Relaxed structures from a DFT study of SiH2 adsorbed on Ni-terminated δ-Ni2Si(100) (axes b < a < c)

They can include metastable forms and reference structures, such as a clean host or a free molecule. Learned potentials proposed many of the starting structures, and made any amorphous part.

A slab (H2Ni48Si25), relaxed in rev-vdW-DF2 with the first 32 atoms held:
75
Lattice="10.2355 0 0 -0.551 10.2207 0 0 0 22.5" pbc="T T F"
Ni 0.311 1.679 6
Ni 7.85 4.234 6
Ni 5.154 6.789 6
Ni 2.457 9.344 6
Ni 4.737 0.949 6.646
Ni 2.041 3.504 6.646
Ni 9.58 6.059 6.646
Ni 6.883 8.614 6.646
Si 9.008 0.055 6.872
Si 6.311 2.61 6.872
Si 3.615 5.165 6.872
Si 0.918 7.72 6.872
Si 2.542 1.332 7.232
Si -0.155 3.887 7.232
Si 7.384 6.443 7.232
Si 4.687 8.998 7.232
Ni 8.507 2.226 7.459
Ni 5.81 4.782 7.459
Ni 3.114 7.337 7.459
Ni 0.417 9.892 7.459
Ni 6.777 0.401 8.104
Ni 4.081 2.956 8.104
Ni 1.384 5.511 8.104
Ni 8.923 8.067 8.104
Ni 0.762 2.154 8.508
Ni 8.3 4.709 8.508
Ni 5.604 7.264 8.508
Ni 2.907 9.819 8.508
Ni 9.268 0.329 9.154
Ni 6.571 2.884 9.154
Ni 3.874 5.439 9.154
Ni 1.178 7.994 9.154
Si 4.999 1.22 9.343
Si 2.299 3.775 9.312
Si 9.835 6.334 9.344
Si 7.144 8.888 9.343
Si 8.731 2.465 9.786
Si 6.036 5.019 9.784
Si 3.339 7.58 9.789
Si 0.643 10.125 9.79
Ni 2.776 1.575 9.917
Ni 0.082 4.132 9.925
Ni 7.617 6.688 9.929
Ni 4.924 9.245 9.924
Ni 7.197 0.843 10.542
Ni 1.784 5.97 10.538
Ni 9.338 8.509 10.54
Ni 4.504 3.387 10.572
Ni 0.331 1.695 11.05
Ni 7.877 4.274 11.042
Ni 5.184 6.828 11.043
Ni 2.501 9.38 11.046
Ni 2.002 3.453 11.536
Ni 4.715 0.934 11.574
Ni 9.572 6.043 11.577
Ni 6.862 8.591 11.571
Si 3.574 5.139 12.061
Si 2.532 1.294 12.242
Ni 8.475 2.194 12.228
Si 10.018 3.884 12.234
Ni 5.793 4.754 12.24
Ni 0.396 9.848 12.23
Si 6.247 2.53 12.265
Si 7.37 6.426 12.254
Ni 3.073 7.322 12.251
Si 0.841 7.629 12.314
Si 4.669 8.98 12.252
Si 8.394 10.202 12.276
Ni 6.742 0.352 12.899
Ni 1.376 5.405 12.927
Ni 8.877 8.029 12.907
Ni 4.037 2.93 12.969
Si 2.13 3.599 13.995
H 3.708 3.365 14.496
H 1.397 2.675 14.925

A slab (H2Ni48Si25), relaxed in rev-vdW-DF2 with the first 32 atoms held:
75
Lattice="10.2355 0 0 -0.551 10.2207 0 0 0 22.5" pbc="T T F"
Ni 0.311 1.679 6
Ni 7.85 4.234 6
Ni 5.154 6.789 6
Ni 2.457 9.344 6
Ni 4.737 0.949 6.646
Ni 2.041 3.504 6.646
Ni 9.58 6.059 6.646
Ni 6.883 8.614 6.646
Si 9.008 0.055 6.872
Si 6.311 2.61 6.872
Si 3.615 5.165 6.872
Si 0.918 7.72 6.872
Si 2.542 1.332 7.232
Si -0.155 3.887 7.232
Si 7.384 6.443 7.232
Si 4.687 8.998 7.232
Ni 8.507 2.226 7.459
Ni 5.81 4.782 7.459
Ni 3.114 7.337 7.459
Ni 0.417 9.892 7.459
Ni 6.777 0.401 8.104
Ni 4.081 2.956 8.104
Ni 1.384 5.511 8.104
Ni 8.923 8.067 8.104
Ni 0.762 2.154 8.508
Ni 8.3 4.709 8.508
Ni 5.604 7.264 8.508
Ni 2.907 9.819 8.508
Ni 9.268 0.329 9.154
Ni 6.571 2.884 9.154
Ni 3.874 5.439 9.154
Ni 1.178 7.994 9.154
Si 2.31 3.769 9.342
Si 9.821 6.322 9.262
Si 4.999 1.222 9.352
Si 7.134 8.892 9.358
Si 8.733 2.462 9.794
Si 6.035 5.023 9.796
Si 3.352 7.575 9.781
Si 0.648 10.149 9.776
Ni 2.782 1.584 9.94
Ni 0.085 4.129 9.899
Ni 7.608 6.69 9.934
Ni 4.926 9.245 9.943
Ni 7.197 0.847 10.543
Ni 4.507 3.398 10.544
Ni 9.312 8.549 10.52
Ni 1.838 5.915 10.567
Ni 2.502 9.39 11.031
Ni 0.357 1.706 11.051
Ni 7.884 4.264 11.069
Ni 5.158 6.833 11.065
Ni 9.565 6.032 11.466
Ni 4.723 0.93 11.585
Ni 2.017 3.501 11.585
Ni 6.889 8.567 11.602
Si 0.906 7.718 11.806
Ni 8.49 2.177 12.233
Si -0.171 3.857 12.209
Ni 5.777 4.756 12.232
Si 2.53 1.324 12.271
Si 6.254 2.54 12.288
Si 3.534 5.102 12.296
Si 7.381 6.411 12.272
Ni 3.073 7.326 12.303
Si 4.678 8.979 12.27
Ni 0.4 9.872 12.277
Si 8.393 10.173 12.295
Ni 6.745 0.357 12.906
Ni 4.051 2.923 12.903
Ni 8.984 7.952 12.925
Ni 1.293 5.522 12.969
Si 0.462 7.254 14.174
H 0.923 5.647 14.502
H 1.064 7.859 15.407

A slab (H2Ni48Si25), relaxed in rev-vdW-DF2 with the first 32 atoms held:
75
Lattice="10.2355 0 0 -0.551 10.2207 0 0 0 22.5" pbc="T T F"
Ni 0.311 1.679 6
Ni 7.85 4.234 6
Ni 5.154 6.789 6
Ni 2.457 9.344 6
Ni 4.737 0.949 6.646
Ni 2.041 3.504 6.646
Ni 9.58 6.059 6.646
Ni 6.883 8.614 6.646
Si 9.008 0.055 6.872
Si 6.311 2.61 6.872
Si 3.615 5.165 6.872
Si 0.918 7.72 6.872
Si 2.542 1.332 7.232
Si -0.155 3.887 7.232
Si 7.384 6.443 7.232
Si 4.687 8.998 7.232
Ni 8.507 2.226 7.459
Ni 5.81 4.782 7.459
Ni 3.114 7.337 7.459
Ni 0.417 9.892 7.459
Ni 6.777 0.401 8.104
Ni 4.081 2.956 8.104
Ni 1.384 5.511 8.104
Ni 8.923 8.067 8.104
Ni 0.762 2.154 8.508
Ni 8.3 4.709 8.508
Ni 5.604 7.264 8.508
Ni 2.907 9.819 8.508
Ni 9.268 0.329 9.154
Ni 6.571 2.884 9.154
Ni 3.874 5.439 9.154
Ni 1.178 7.994 9.154
Si 2.282 3.754 9.275
Si 9.826 6.343 9.328
Si 5.005 1.204 9.36
Si 7.139 8.893 9.362
Si 3.357 7.601 9.722
Si 8.731 2.471 9.798
Si 6.056 5.028 9.764
Si 0.658 10.123 9.812
Ni 2.779 1.568 9.937
Ni 0.078 4.152 9.911
Ni 7.616 6.696 9.939
Ni 4.92 9.247 9.967
Ni 7.196 0.842 10.542
Ni 9.33 8.527 10.539
Ni 4.594 3.315 10.557
Ni 1.76 6.072 10.599
Ni 5.177 6.853 11.02
Ni 0.342 1.726 11.067
Ni 7.843 4.275 11.071
Ni 2.506 9.213 11.15
Ni 1.995 3.504 11.496
Ni 4.675 0.918 11.614
Si 3.622 5.131 11.571
Ni 9.563 6.055 11.561
Ni 6.868 8.595 11.597
Ni 8.453 2.19 12.234
Si 10.005 3.873 12.225
Ni 0.389 9.873 12.23
Si 2.514 1.329 12.265
Si 6.211 2.541 12.275
Ni 5.756 4.796 12.299
Si 7.378 6.435 12.275
Si 0.902 7.656 12.262
Si 4.657 8.94 12.299
Si 8.383 10.2 12.309
Ni 3.173 7.128 12.554
Ni 6.718 0.357 12.9
Ni 3.966 3.033 12.945
Ni 8.917 8.025 12.904
Ni 1.284 5.412 12.968
Si 3.276 5.051 13.975
H 3.592 3.463 14.441
H 1.598 4.815 14.382

A slab (H2Ni48Si25), relaxed in rev-vdW-DF2 with the first 32 atoms held:
75
Lattice="10.2355 0 0 -0.551 10.2207 0 0 0 22.5" pbc="T T F"
Ni 0.311 1.679 6
Ni 7.85 4.234 6
Ni 5.154 6.789 6
Ni 2.457 9.344 6
Ni 4.737 0.949 6.646
Ni 2.041 3.504 6.646
Ni 9.58 6.059 6.646
Ni 6.883 8.614 6.646
Si 9.008 0.055 6.872
Si 6.311 2.61 6.872
Si 3.615 5.165 6.872
Si 0.918 7.72 6.872
Si 2.542 1.332 7.232
Si -0.155 3.887 7.232
Si 7.384 6.443 7.232
Si 4.687 8.998 7.232
Ni 8.507 2.226 7.459
Ni 5.81 4.782 7.459
Ni 3.114 7.337 7.459
Ni 0.417 9.892 7.459
Ni 6.777 0.401 8.104
Ni 4.081 2.956 8.104
Ni 1.384 5.511 8.104
Ni 8.923 8.067 8.104
Ni 0.762 2.154 8.508
Ni 8.3 4.709 8.508
Ni 5.604 7.264 8.508
Ni 2.907 9.819 8.508
Ni 9.268 0.329 9.154
Ni 6.571 2.884 9.154
Ni 3.874 5.439 9.154
Ni 1.178 7.994 9.154
Si 5.007 1.21 9.328
Si 2.278 3.759 9.274
Si 9.82 6.34 9.361
Si 7.148 8.885 9.362
Si 6.061 5.039 9.722
Si 8.725 2.479 9.812
Si 3.346 7.595 9.765
Si 0.649 10.13 9.797
Ni 2.794 1.579 9.91
Ni 0.068 4.136 9.937
Ni 4.928 9.243 9.938
Ni 7.621 6.688 9.967
Ni 7.215 0.833 10.538
Ni 9.341 8.508 10.542
Ni 4.619 3.363 10.599
Ni 1.715 6.041 10.556
Ni 5.217 6.815 11.021
Ni 0.356 1.711 11.068
Ni 7.717 4.276 11.149
Ni 2.499 9.344 11.068
Ni 2.043 3.458 11.495
Ni 4.734 0.933 11.561
Si 3.58 5.171 11.576
Ni 9.552 5.994 11.615
Ni 6.865 8.598 11.597
Si 2.531 1.256 12.223
Ni 8.489 2.197 12.23
Ni 0.385 9.835 12.234
Si 6.247 2.59 12.262
Si -0.155 3.858 12.266
Si 7.327 6.409 12.299
Ni 3.129 7.288 12.291
Si 0.853 7.615 12.275
Si 4.682 8.992 12.275
Si 8.387 10.198 12.307
Ni 5.601 4.829 12.555
Ni 6.737 0.393 12.904
Ni 1.471 5.401 12.945
Ni 8.882 8.005 12.9
Ni 3.984 2.852 12.967
Si 3.526 4.821 13.982
H 3.374 3.134 14.382
H 1.926 5.061 14.445
